Relaxed structures from a DFT study of interstitial H in amorphous In-Ga-Zn oxide (In:Ga:Zn = 10:1:1)

They can include metastable forms and reference structures, such as a clean host or a free molecule. Learned potentials proposed many of the starting structures, and made any amorphous part.

A periodic cell (Ga6HIn60O105Zn6, charge +1), relaxed in HSE06:
178
Lattice="13.3499 0 0 0 13.3499 0 0 0 13.3499" pbc="T T T"
O 11.027 8.474 0.018
O 3.588 3.491 0.145
O 7.319 3.639 0.124
In 10.36 12.832 0.328
O 9.455 5.836 0.419
O 11.659 11.09 0.43
Zn 0.576 0.506 0.608
In 7.558 1.512 0.642
O 0.358 4.043 0.685
O 6.255 9.774 0.704
In 4.007 1.462 0.933
In 12.143 2.683 1.049
In 2.198 5.003 0.978
O 0.771 9.146 1.008
O 3.998 12.578 1.1
O 1.4 12.207 1.246
In 12.767 7.485 1.396
O 5.651 5.407 1.458
Zn 13.339 10.937 1.572
O 4.178 7.943 1.683
In 10.406 9.55 1.692
In 5.707 11.633 1.723
O 8.703 10.531 1.752
O 7.186 13.133 1.869
O 5.414 2.377 2.237
Ga 9.608 6.182 2.185
O 1.212 6.708 2.228
O 13.194 1.324 2.303
In 2.353 8.605 2.251
O 10.22 13.126 2.346
In 6.925 4.152 2.381
In 7.3 8.984 2.446
O 9.134 7.933 2.47
O 10.97 3.336 2.593
O 11.442 6.231 2.589
O 2.84 1.498 2.727
O 7.955 2.31 2.655
O 3.165 4.95 2.879
O 11.961 8.981 2.947
In 2.816 12.509 3.005
In 4.778 6.454 3.054
In 8.633 12.031 3.17
O 8.591 5.167 3.348
O 2.872 10.356 3.352
O 6.677 10.706 3.428
O 12.825 11.769 3.355
In 11.853 0.252 3.545
In 6.386 0.983 3.562
In 4.039 3.17 3.643
O 6.501 7.461 3.608
O 4.91 12.717 3.619
O 0.613 3.955 3.686
In 1.184 1.991 3.921
In 9.54 2.667 3.919
In 12.058 4.602 3.885
O 5.599 4.626 4.117
In 1.651 5.813 4.138
Zn 11.592 7.462 4.236
O 3.06 7.686 4.166
O 9.834 10.87 4.543
In 11.852 10.523 4.604
O 7.646 13.032 4.788
O 10.362 0.97 4.874
In 8.035 6.762 4.862
Ga 3.303 9.37 4.883
O 2.194 13.261 4.943
O 12.991 6.212 4.972
O 13.037 1.167 5.138
O 5.309 1.984 5.062
In 5.959 11.662 5.146
O 2.717 2.712 5.3
O 10.865 3.739 5.408
O 10.085 6.824 5.443
O 8.112 2.78 5.503
O 7.872 8.675 5.733
Zn 3.701 1.027 5.836
O 12.032 8.768 5.781
In 6.267 3.679 5.857
O 4.723 10.082 5.879
O 2.116 5.452 6.108
O 2.184 9.954 6.222
In 0.693 12.961 6.348
In 9.002 0.428 6.357
O 7.384 5.443 6.444
In 8.977 10.378 6.361
O 12.756 11.322 6.418
O 4.74 12.816 6.539
In 11.878 2.198 6.666
In 9.238 4 6.738
Ga 10.783 7.766 6.84
In 0.363 9.387 6.857
In 0.231 5.76 6.97
In 6.287 8.925 6.997
O 7.01 10.943 7.005
In 2.897 3.795 7.081
H 5.383 13.308 7.07
O 4.716 7.603 7.173
O 9.919 12.021 7.331
O 4.962 4.224 7.447
O 9.914 2.062 7.549
O 13.056 3.786 7.498
In 3.55 11.046 7.472
O 7.483 0.385 7.734
O 12.894 0.698 7.748
O 1.047 7.592 7.748
O 9.998 9.14 7.754
O 3.753 1.845 7.917
In 5.847 6.05 8.006
O 11.86 6.778 7.971
O 1.979 12.336 8.03
O 9.407 4.949 8.478
In 2.982 7.754 8.544
In 11.549 11.475 8.496
O 13.014 9.821 8.74
O 7.173 3.036 8.84
O 2.154 4.644 8.812
O 7.229 8.148 8.756
In 6.803 12.116 8.824
O 2.905 9.791 9.149
O 4.723 11.851 9.098
In 5.147 2.874 9.235
In 3.141 0.242 9.257
In 8.526 1.455 9.286
In 0.454 3.615 9.48
Ga 13.25 0.733 9.562
In 10.818 5.818 9.607
In 9.068 9.132 9.631
O 4.356 6.701 9.662
In 13.065 7.848 9.693
Ga 8.187 4.389 9.782
O 6.759 5.499 9.784
O 1.583 1.512 9.922
O 12.91 12.329 9.924
In 1.108 10.899 9.959
O 7.89 10.855 10.037
O 10.119 0.365 10.147
O 12.379 2.222 10.186
O 12.671 5.335 10.241
O 10.61 10.607 10.277
O 7.168 0.217 10.407
O 1.635 7.304 10.363
O 10.956 7.792 10.458
O 4.411 1.214 10.599
In 6.441 7.406 10.596
In 2.912 5.546 10.72
O 9.038 3.001 10.784
Zn 9.278 12.139 10.751
O 4.362 3.911 10.931
In 4.156 10.567 10.876
O 9.291 5.572 11.088
O 2.546 11.974 11.069
O 5.66 9.2 11.319
O 0.178 9.475 11.313
O 1.438 4.041 11.367
Ga 5.742 0.225 11.53
In 10.848 1.776 11.511
O 8.284 8.504 11.531
In 2.791 2.468 11.638
In 11.638 9.992 11.974
O 5.545 11.812 12.001
In 7.253 10.449 12.176
In 13.024 4.874 12.26
In 9.742 7.258 12.275
O 5.785 6.578 12.36
In 1.533 8.117 12.372
O 3.173 9.402 12.465
O 8.996 11.641 12.577
O 11.264 3.625 12.667
In 9.18 4.084 12.657
O 2.795 6.317 12.783
O 13.207 6.835 12.84
In 5.351 4.615 12.907
O 2.295 0.993 13.019
O 5.748 1.251 13.029
Zn 2.647 12.277 13.016
O 9.423 1.357 13.148
In 4.807 8.245 13.13
O 12.091 0.849 13.152

A periodic cell (Ga6HIn60O105Zn6, charge +1), relaxed in r2SCAN:
178
Lattice="13.3499 0 0 0 13.3499 0 0 0 13.3499" pbc="T T T"
O 3.588 3.49 0.132
O 7.318 3.637 0.094
O 11.019 8.417 0.103
In 10.372 12.821 0.291
O 9.426 5.846 0.443
O 11.628 11.047 0.412
Zn 0.575 0.488 0.629
In 7.573 1.496 0.597
O 0.362 4.082 0.704
O 6.235 9.774 0.717
In 3.986 1.464 0.924
In 12.185 2.666 0.998
In 2.231 5.004 0.975
O 0.746 9.158 0.993
O 3.967 12.586 1.069
O 1.381 12.181 1.242
O 5.642 5.431 1.429
In 12.765 7.481 1.378
Zn 13.304 10.935 1.558
O 4.179 7.952 1.694
O 8.685 10.49 1.725
In 5.668 11.628 1.719
In 10.41 9.539 1.765
O 7.173 13.123 1.823
O 5.388 2.413 2.227
Ga 9.636 6.161 2.203
O 1.214 6.689 2.208
In 2.339 8.614 2.233
O 13.182 1.321 2.32
In 6.885 4.138 2.344
O 10.199 13.079 2.31
O 10.994 3.479 2.442
In 7.278 9.006 2.476
O 7.954 2.309 2.604
O 11.462 6.257 2.624
O 2.841 1.499 2.721
O 9.13 7.885 2.673
O 3.187 4.933 2.883
O 11.986 8.969 2.992
In 2.781 12.501 3
In 4.76 6.442 3.053
In 8.589 12.036 3.16
O 8.622 5.094 3.348
O 2.881 10.347 3.339
O 12.803 11.772 3.332
In 11.806 0.255 3.534
In 6.348 0.99 3.49
O 6.702 10.76 3.471
O 6.455 7.481 3.609
O 4.877 12.737 3.573
In 4.022 3.143 3.695
O 0.731 3.895 3.723
In 9.562 2.872 3.772
In 12.191 4.582 3.805
In 1.213 1.887 4.002
O 5.602 4.633 4.114
In 1.701 5.824 4.148
O 3.034 7.663 4.157
Zn 11.628 7.415 4.282
O 9.829 10.903 4.53
In 11.854 10.508 4.599
O 10.294 1.106 4.734
In 8.044 6.793 4.778
O 7.589 13.118 4.766
Ga 3.296 9.347 4.872
O 2.094 13.261 4.891
O 13.045 6.205 4.978
O 5.4 1.985 5.102
O 12.97 1.135 5.177
In 5.872 11.737 5.194
O 10.959 3.774 5.31
O 2.783 2.593 5.377
O 8.176 2.955 5.453
O 10.049 6.577 5.596
O 7.895 8.665 5.687
O 11.929 8.713 5.791
O 4.741 10.005 5.823
In 6.281 3.738 5.885
Zn 3.875 0.981 6.001
In 8.752 0.977 6.098
O 2.174 5.424 6.113
O 2.155 9.942 6.194
In 8.963 10.357 6.322
O 7.387 5.518 6.415
O 12.734 11.26 6.422
In 0.658 12.925 6.358
In 9.381 4.383 6.561
O 4.654 12.692 6.606
In 11.846 2.191 6.678
In 0.334 9.332 6.838
Ga 10.735 7.695 6.895
In 6.262 8.91 6.927
In 0.28 5.719 6.99
O 7.02 10.93 6.987
In 2.923 3.764 7.114
O 4.695 7.563 7.117
In 3.528 11.091 7.417
O 10.045 11.887 7.399
O 9.896 2.265 7.49
O 13.109 3.727 7.481
O 4.979 4.234 7.48
O 1.058 7.569 7.745
O 8.068 0.085 7.784
O 12.747 0.558 7.786
O 9.944 9.092 7.752
H 9.339 12.492 7.774
O 3.787 1.862 7.968
In 5.864 6.07 8.014
O 11.882 6.758 7.995
O 1.886 12.312 8.083
O 9.415 5.059 8.456
In 3.014 7.76 8.515
In 11.673 11.469 8.597
O 7.221 3.01 8.697
O 7.192 8.132 8.725
In 6.66 12.202 8.711
O 2.145 4.708 8.802
O 13.042 9.796 8.751
O 2.93 9.793 9.12
In 3.146 0.228 9.246
O 4.656 11.873 9.172
In 8.628 1.493 9.253
In 5.22 2.844 9.268
In 0.486 3.597 9.479
Ga 13.244 0.713 9.569
In 8.991 9.199 9.602
Ga 8.206 4.377 9.698
In 10.833 5.836 9.658
O 4.406 6.734 9.672
In 13.11 7.805 9.713
O 6.755 5.446 9.797
O 1.563 1.533 9.869
In 1.159 10.887 9.954
O 7.834 10.957 9.982
O 10.158 0.336 10.144
O 12.364 2.229 10.145
O 12.944 12.324 10.064
O 6.969 0.412 10.194
O 12.723 5.362 10.22
O 10.589 10.6 10.3
O 1.705 7.32 10.361
O 11.02 7.815 10.54
In 6.44 7.398 10.586
O 4.332 1.233 10.65
O 9.063 3.022 10.734
In 2.946 5.557 10.711
Zn 9.275 12.125 10.716
O 4.399 3.93 10.927
In 4.168 10.578 10.887
O 9.282 5.588 11.097
O 2.551 11.988 11.089
O 5.67 9.206 11.323
O 0.214 9.459 11.313
O 1.461 4.051 11.372
Ga 5.713 0.251 11.506
In 10.877 1.777 11.502
O 8.293 8.557 11.52
In 2.79 2.461 11.64
In 11.648 9.889 11.966
O 5.564 11.847 12.019
In 7.238 10.476 12.182
In 13.047 4.892 12.252
In 9.717 7.269 12.287
O 5.864 6.585 12.375
In 1.573 8.132 12.378
O 3.192 9.441 12.505
O 11.289 3.642 12.62
In 9.191 4.082 12.649
O 8.902 11.76 12.557
O 2.866 6.342 12.786
O 13.233 6.859 12.806
In 5.369 4.609 12.867
O 2.249 0.993 13.027
O 5.742 1.282 13.008
Zn 2.62 12.262 13.011
O 12.114 0.826 13.13
O 9.462 1.411 13.134
In 4.817 8.223 13.135

A periodic cell (Ga6HIn60O105Zn6, charge +1), relaxed in HSE06:
178
Lattice="13.3499 0 0 0 13.3499 0 0 0 13.3499" pbc="T T T"
O 3.595 3.481 0.12
O 7.324 3.643 0.081
O 11.017 8.423 0.085
In 10.362 12.81 0.308
O 9.429 5.864 0.419
O 11.632 11.046 0.406
Zn 0.576 0.495 0.646
In 7.573 1.507 0.603
O 0.372 4.058 0.687
O 6.25 9.795 0.727
In 3.99 1.462 0.925
In 12.183 2.672 1.012
In 2.228 4.985 0.97
O 0.752 9.144 1.018
O 3.979 12.581 1.083
O 1.382 12.185 1.258
O 5.643 5.421 1.417
In 12.776 7.475 1.394
Zn 13.304 10.934 1.577
O 4.162 7.935 1.671
In 10.411 9.532 1.742
In 5.685 11.646 1.736
O 8.706 10.503 1.781
O 7.179 13.135 1.842
O 5.387 2.406 2.227
Ga 9.632 6.174 2.183
O 1.216 6.684 2.222
In 2.341 8.598 2.246
O 13.176 1.327 2.325
In 6.882 4.141 2.334
O 10.201 13.072 2.317
O 11.007 3.459 2.472
In 7.291 9.024 2.488
O 7.946 2.329 2.605
O 11.458 6.252 2.608
O 9.127 7.897 2.625
O 2.841 1.516 2.717
O 3.183 4.93 2.872
In 4.768 6.445 3.03
O 11.958 8.974 2.997
In 2.786 12.495 3.002
In 8.6 12.05 3.187
O 8.613 5.11 3.324
O 2.879 10.336 3.341
O 12.758 11.771 3.346
In 11.799 0.268 3.533
In 6.346 0.993 3.49
O 6.696 10.768 3.476
O 6.477 7.471 3.582
O 4.877 12.74 3.576
In 4.015 3.141 3.679
O 0.708 3.89 3.743
In 9.549 2.879 3.776
In 12.176 4.591 3.817
In 1.209 1.886 3.998
O 5.591 4.636 4.089
In 1.698 5.807 4.141
O 3.052 7.658 4.152
Zn 11.605 7.422 4.281
In 11.838 10.514 4.62
O 9.824 10.931 4.587
O 10.263 1.109 4.713
In 8.049 6.8 4.784
O 7.576 13.125 4.77
O 2.035 13.26 4.848
Ga 3.307 9.343 4.871
O 13.042 6.207 4.968
O 5.404 2.007 5.082
O 12.944 1.158 5.161
In 5.867 11.737 5.191
O 10.925 3.799 5.315
O 2.792 2.593 5.375
O 8.158 2.937 5.462
O 10.063 6.671 5.549
O 7.87 8.665 5.7
In 6.275 3.76 5.846
O 11.968 8.736 5.805
O 4.745 10.006 5.827
Zn 3.91 1.008 6.013
In 8.756 0.968 6.101
O 2.155 5.403 6.102
O 2.174 9.933 6.198
In 8.942 10.35 6.341
O 7.401 5.509 6.402
O 12.746 11.264 6.444
In 0.646 12.941 6.352
In 9.353 4.312 6.598
O 4.635 12.687 6.576
In 11.861 2.226 6.672
In 0.364 9.331 6.836
Ga 10.759 7.717 6.89
In 6.251 8.919 6.937
In 0.275 5.73 6.972
O 7.012 10.938 6.993
In 2.935 3.769 7.103
O 4.702 7.567 7.144
In 3.525 11.103 7.41
O 10.046 11.852 7.444
O 9.905 2.262 7.478
O 13.069 3.774 7.499
O 4.992 4.228 7.456
O 1.078 7.561 7.733
O 8.093 0.091 7.795
O 12.828 0.66 7.756
O 9.936 9.089 7.761
H 9.369 12.484 7.804
O 3.81 1.868 7.976
In 5.844 6.059 8.008
O 11.891 6.769 7.994
O 1.906 12.33 8.063
O 9.428 5.053 8.454
In 3.011 7.77 8.53
In 11.669 11.364 8.597
O 7.217 3.023 8.747
O 7.168 8.184 8.741
In 6.672 12.21 8.716
O 2.156 4.646 8.806
O 13.073 9.763 8.751
O 2.934 9.799 9.118
In 3.15 0.236 9.233
O 4.662 11.876 9.153
In 8.615 1.497 9.276
In 5.217 2.841 9.275
In 0.473 3.58 9.477
Ga 13.251 0.706 9.551
In 10.848 5.83 9.645
In 8.951 9.215 9.592
Ga 8.214 4.398 9.709
O 4.383 6.717 9.664
In 13.113 7.798 9.712
O 6.782 5.497 9.765
O 1.57 1.511 9.879
In 1.166 10.879 9.963
O 7.846 10.98 9.984
O 12.945 12.303 9.985
O 6.936 0.431 10.171
O 10.129 0.36 10.182
O 12.38 2.201 10.177
O 12.708 5.317 10.232
O 10.598 10.56 10.315
O 1.686 7.297 10.355
O 11.066 7.777 10.546
In 6.415 7.411 10.58
O 4.318 1.234 10.654
O 9.067 3.035 10.743
In 2.933 5.532 10.7
Zn 9.309 12.111 10.734
O 4.411 3.929 10.924
In 4.173 10.582 10.877
O 9.296 5.593 11.082
O 2.55 11.961 11.1
O 5.682 9.223 11.328
O 0.223 9.458 11.318
O 1.456 4.029 11.361
Ga 5.704 0.258 11.502
In 10.878 1.779 11.526
O 8.3 8.55 11.501
In 2.781 2.452 11.64
In 11.668 9.881 11.979
O 5.568 11.849 11.989
In 7.238 10.49 12.175
In 13.051 4.883 12.254
In 9.731 7.276 12.261
O 5.819 6.598 12.358
In 1.573 8.1 12.373
O 3.197 9.393 12.464
O 11.277 3.64 12.644
In 9.189 4.106 12.637
O 8.922 11.715 12.568
O 2.819 6.293 12.768
O 13.237 6.841 12.833
In 5.357 4.621 12.864
O 2.26 0.993 13.035
O 5.752 1.259 13.019
Zn 2.622 12.274 13.023
O 9.441 1.363 13.128
In 4.836 8.257 13.14
O 12.099 0.835 13.154

A periodic cell (Ga6HIn60O105Zn6, charge +1), relaxed in r2SCAN:
178
Lattice="13.3499 0 0 0 13.3499 0 0 0 13.3499" pbc="T T T"
O 7.338 3.634 0.123
O 10.991 8.412 0.083
O 3.573 3.501 0.235
In 10.376 12.841 0.274
O 9.451 5.815 0.433
O 11.629 11.049 0.397
Zn 0.602 0.487 0.634
In 7.58 1.502 0.629
O 0.315 4.142 0.742
O 6.228 9.795 0.69
In 4.024 1.44 0.95
In 12.173 2.68 1.022
In 2.204 5.018 1.017
O 0.755 9.155 0.988
O 3.976 12.561 1.079
O 1.398 12.171 1.236
In 12.765 7.48 1.371
O 5.737 5.48 1.458
Zn 13.314 10.935 1.536
O 4.193 7.976 1.697
O 8.685 10.491 1.688
In 5.696 11.653 1.727
In 10.409 9.544 1.752
O 7.208 13.139 1.839
O 5.455 2.397 2.227
Ga 9.626 6.169 2.194
O 1.208 6.706 2.237
In 2.346 8.619 2.245
O 13.217 1.34 2.296
O 10.24 13.063 2.289
In 6.945 4.144 2.382
In 7.266 9.026 2.432
O 10.973 3.411 2.518
O 11.451 6.257 2.616
O 2.873 1.494 2.718
O 7.998 2.317 2.664
O 9.112 7.892 2.669
O 3.208 4.956 2.906
O 11.989 8.971 2.972
In 2.81 12.488 3.01
In 4.779 6.46 3.055
In 8.625 12.024 3.143
O 12.843 11.766 3.308
O 8.628 5.153 3.386
O 2.858 10.333 3.39
In 11.857 0.249 3.505
In 6.431 0.989 3.548
O 6.712 10.766 3.451
O 6.417 7.573 3.638
O 4.917 12.758 3.568
In 4.075 3.145 3.658
O 0.748 3.925 3.746
In 12.193 4.579 3.777
In 9.577 2.78 3.918
In 1.24 1.903 3.967
O 5.636 4.64 4.109
In 1.724 5.838 4.179
O 3.065 7.644 4.163
Zn 11.632 7.443 4.259
O 9.855 10.869 4.489
In 11.879 10.526 4.588
O 10.34 1.012 4.723
In 8.026 6.889 4.745
O 7.681 13.059 4.789
O 13.034 6.229 4.936
Ga 3.336 9.317 4.9
O 2.137 13.271 4.885
O 13.008 1.157 5.138
O 5.411 1.991 5.085
In 5.907 11.755 5.193
O 2.802 2.628 5.299
O 11.048 3.805 5.39
O 8.3 3.02 5.598
O 10.021 6.627 5.619
O 7.954 8.725 5.738
In 6.364 3.706 5.841
O 11.944 8.723 5.786
O 4.783 10.02 5.808
Zn 3.889 0.987 5.994
O 2.129 5.519 6.2
In 9.099 0.49 6.277
O 2.227 9.812 6.289
In 8.988 10.47 6.343
O 7.366 5.601 6.387
O 12.787 11.278 6.384
In 0.712 12.947 6.353
In 9.401 4.609 6.464
O 4.646 12.684 6.578
In 11.985 2.261 6.689
In 0.157 5.788 6.94
Ga 10.709 7.792 6.896
In 6.293 8.968 6.944
In 0.337 9.363 6.863
In 2.827 3.759 7.016
O 7.032 11.002 7.011
O 4.691 7.626 7.112
O 9.985 12.066 7.303
O 4.993 4.203 7.391
In 3.569 11.097 7.428
O 10.102 1.97 7.507
O 13.346 3.764 7.482
O 7.668 0.543 7.737
O 12.994 0.729 7.753
O 0.982 7.56 7.813
O 9.994 9.211 7.784
O 3.639 1.816 7.901
In 5.822 6.078 7.924
O 11.767 6.707 7.948
O 1.901 12.269 8.092
O 9.433 4.744 8.485
In 2.994 7.789 8.501
In 11.514 11.437 8.553
O 7.198 8.204 8.73
O 12.962 9.786 8.747
In 6.696 12.341 8.695
O 2.556 4.32 8.999
O 2.936 9.804 9.139
In 8.914 1.432 9.164
In 4.764 3.06 9.248
O 4.689 11.924 9.177
In 3.122 0.215 9.284
O 6.881 2.873 9.363
In 0.611 3.567 9.513
Ga 13.248 0.714 9.571
In 10.812 5.731 9.627
O 4.397 6.723 9.627
In 8.929 9.237 9.6
O 6.819 5.515 9.656
In 13.082 7.781 9.741
Ga 8.178 4.337 9.833
H 6.897 2.022 9.903
In 1.115 10.905 9.901
O 1.563 1.5 10.003
O 7.794 11.006 9.987
O 12.882 12.313 9.954
O 12.382 2.261 10.107
O 10.288 0.262 10.212
O 12.752 5.347 10.164
O 7.129 0.446 10.339
O 10.533 10.574 10.327
O 1.711 7.299 10.37
In 6.404 7.4 10.55
O 11.001 7.706 10.519
O 4.332 1.284 10.641
O 9.157 2.935 10.697
Zn 9.223 12.151 10.735
In 2.991 5.611 10.81
In 4.163 10.606 10.87
O 4.396 3.999 11.103
O 9.253 5.496 11.105
O 2.516 11.988 11.073
O 5.656 9.215 11.308
O 0.194 9.458 11.289
O 1.466 4.09 11.434
Ga 5.724 0.288 11.503
In 10.951 1.777 11.518
O 8.278 8.543 11.516
In 2.782 2.481 11.727
In 11.634 9.89 11.966
O 5.537 11.881 12.008
In 13.044 4.923 12.243
In 7.212 10.504 12.169
O 5.802 6.58 12.334
In 9.7 7.234 12.258
In 1.563 8.172 12.382
O 3.188 9.475 12.502
O 11.329 3.653 12.621
O 8.855 11.829 12.582
In 9.23 3.995 12.697
O 13.215 6.888 12.785
O 2.84 6.394 12.852
O 5.749 1.294 13.023
In 5.386 4.607 12.95
Zn 2.636 12.238 13.006
O 12.132 0.83 13.137
O 2.281 0.978 13.059
In 4.806 8.243 13.125
O 9.496 1.52 13.185

A periodic cell (Ga6HIn60O105Zn6, charge +1), relaxed in HSE06:
178
Lattice="13.3499 0 0 0 13.3499 0 0 0 13.3499" pbc="T T T"
O 10.986 8.43 0.049
O 7.35 3.642 0.112
O 3.583 3.496 0.219
In 10.357 12.835 0.291
O 9.466 5.836 0.407
O 11.633 11.057 0.384
Zn 0.603 0.497 0.654
In 7.581 1.526 0.651
O 0.322 4.112 0.73
O 6.238 9.826 0.697
In 4.031 1.452 0.963
In 12.164 2.682 1.046
In 2.199 4.997 1.011
O 0.759 9.137 0.998
O 3.988 12.568 1.095
O 1.4 12.175 1.243
In 12.77 7.471 1.383
O 5.728 5.454 1.451
Zn 13.316 10.934 1.543
O 4.156 7.946 1.656
In 10.413 9.547 1.716
O 8.711 10.522 1.745
In 5.712 11.685 1.75
O 7.22 13.162 1.865
O 5.462 2.399 2.244
Ga 9.619 6.197 2.17
O 1.201 6.699 2.249
O 13.216 1.346 2.311
In 2.341 8.603 2.253
O 10.244 13.065 2.295
In 6.944 4.156 2.392
In 7.284 9.063 2.432
O 10.977 3.381 2.561
O 11.445 6.246 2.612
O 9.115 7.923 2.618
O 2.881 1.533 2.723
O 7.997 2.345 2.686
O 3.202 4.952 2.894
In 4.775 6.463 3.022
O 11.965 8.971 2.964
In 2.816 12.48 3.006
In 8.64 12.05 3.176
O 12.785 11.753 3.306
O 8.597 5.215 3.361
O 2.868 10.323 3.373
In 11.857 0.255 3.507
O 6.703 10.781 3.453
In 6.436 0.999 3.563
O 6.418 7.58 3.577
O 4.92 12.775 3.577
In 4.074 3.15 3.66
O 0.734 3.912 3.768
In 12.184 4.569 3.796
In 1.243 1.892 3.982
In 9.578 2.75 3.955
O 5.621 4.66 4.1
In 1.718 5.821 4.165
O 3.069 7.646 4.154
Zn 11.641 7.443 4.25
O 9.842 10.894 4.545
In 11.853 10.526 4.599
O 10.3 0.963 4.712
In 7.992 6.909 4.728
O 7.669 13.062 4.808
O 2.035 13.255 4.805
O 13.03 6.219 4.938
Ga 3.335 9.322 4.891
O 12.974 1.18 5.137
O 5.449 2.035 5.089
In 5.903 11.756 5.193
O 2.827 2.613 5.324
O 11.033 3.808 5.401
O 8.307 3.112 5.598
O 10.003 6.659 5.615
O 7.902 8.728 5.729
In 6.371 3.762 5.829
O 11.958 8.727 5.789
O 4.774 10.026 5.812
Zn 3.978 1.049 6.05
O 2.121 5.488 6.173
In 9.145 0.402 6.307
O 2.221 9.84 6.264
In 0.7 12.951 6.342
In 9.399 4.682 6.438
O 7.342 5.653 6.383
In 8.961 10.433 6.36
O 12.795 11.272 6.382
O 4.61 12.681 6.535
In 11.992 2.28 6.702
In 0.177 5.787 6.935
Ga 10.736 7.788 6.898
In 0.355 9.362 6.851
In 2.865 3.776 7.021
In 6.266 8.978 6.954
O 7.02 11.002 7.022
O 4.679 7.638 7.148
O 9.997 11.998 7.326
O 5.008 4.216 7.403
In 3.556 11.111 7.415
O 10.139 1.877 7.508
O 13.286 3.799 7.512
O 13.072 0.789 7.739
O 7.718 0.503 7.762
O 1.004 7.561 7.794
O 9.96 9.167 7.787
O 3.683 1.833 7.936
In 5.811 6.094 7.938
O 11.789 6.703 7.945
O 1.915 12.287 8.082
O 9.454 4.736 8.459
In 2.99 7.796 8.531
In 11.527 11.373 8.55
O 7.158 8.23 8.742
O 12.986 9.766 8.735
In 6.706 12.339 8.72
O 2.515 4.323 8.981
O 2.934 9.812 9.13
In 8.946 1.42 9.172
O 4.69 11.926 9.153
In 3.13 0.22 9.285
In 4.79 3.059 9.267
O 6.89 2.879 9.36
In 0.593 3.549 9.513
Ga 13.262 0.702 9.557
O 6.845 5.538 9.641
In 10.832 5.707 9.611
O 4.377 6.711 9.641
In 8.896 9.239 9.592
In 13.08 7.784 9.729
Ga 8.193 4.341 9.806
H 6.917 2.018 9.88
In 1.125 10.899 9.904
O 12.891 12.295 9.9
O 1.574 1.482 10.008
O 7.806 11.014 9.994
O 12.395 2.225 10.137
O 12.737 5.295 10.187
O 10.281 0.265 10.258
O 7.103 0.469 10.327
O 10.547 10.533 10.317
O 1.684 7.284 10.362
O 11.039 7.661 10.507
In 6.394 7.401 10.559
O 4.322 1.286 10.658
O 9.17 2.94 10.679
In 2.963 5.59 10.801
Zn 9.262 12.119 10.753
In 4.166 10.609 10.857
O 4.391 4.004 11.093
O 9.269 5.492 11.082
O 2.519 11.97 11.076
O 5.669 9.231 11.31
O 0.195 9.456 11.285
O 1.458 4.061 11.424
Ga 5.724 0.304 11.511
In 10.954 1.773 11.546
O 8.282 8.516 11.488
In 2.776 2.472 11.728
In 11.65 9.901 11.968
O 5.537 11.887 11.976
In 9.725 7.235 12.223
In 7.204 10.519 12.161
In 13.045 4.905 12.25
O 5.767 6.596 12.333
In 1.551 8.143 12.378
O 3.186 9.425 12.449
O 11.311 3.644 12.65
O 8.886 11.757 12.589
In 9.225 4.022 12.673
O 2.78 6.346 12.831
O 13.205 6.866 12.811
In 5.376 4.619 12.944
Zn 2.64 12.266 13.013
O 2.292 0.986 13.074
O 5.76 1.274 13.05
In 4.82 8.281 13.123
O 12.117 0.843 13.168
O 9.468 1.465 13.172
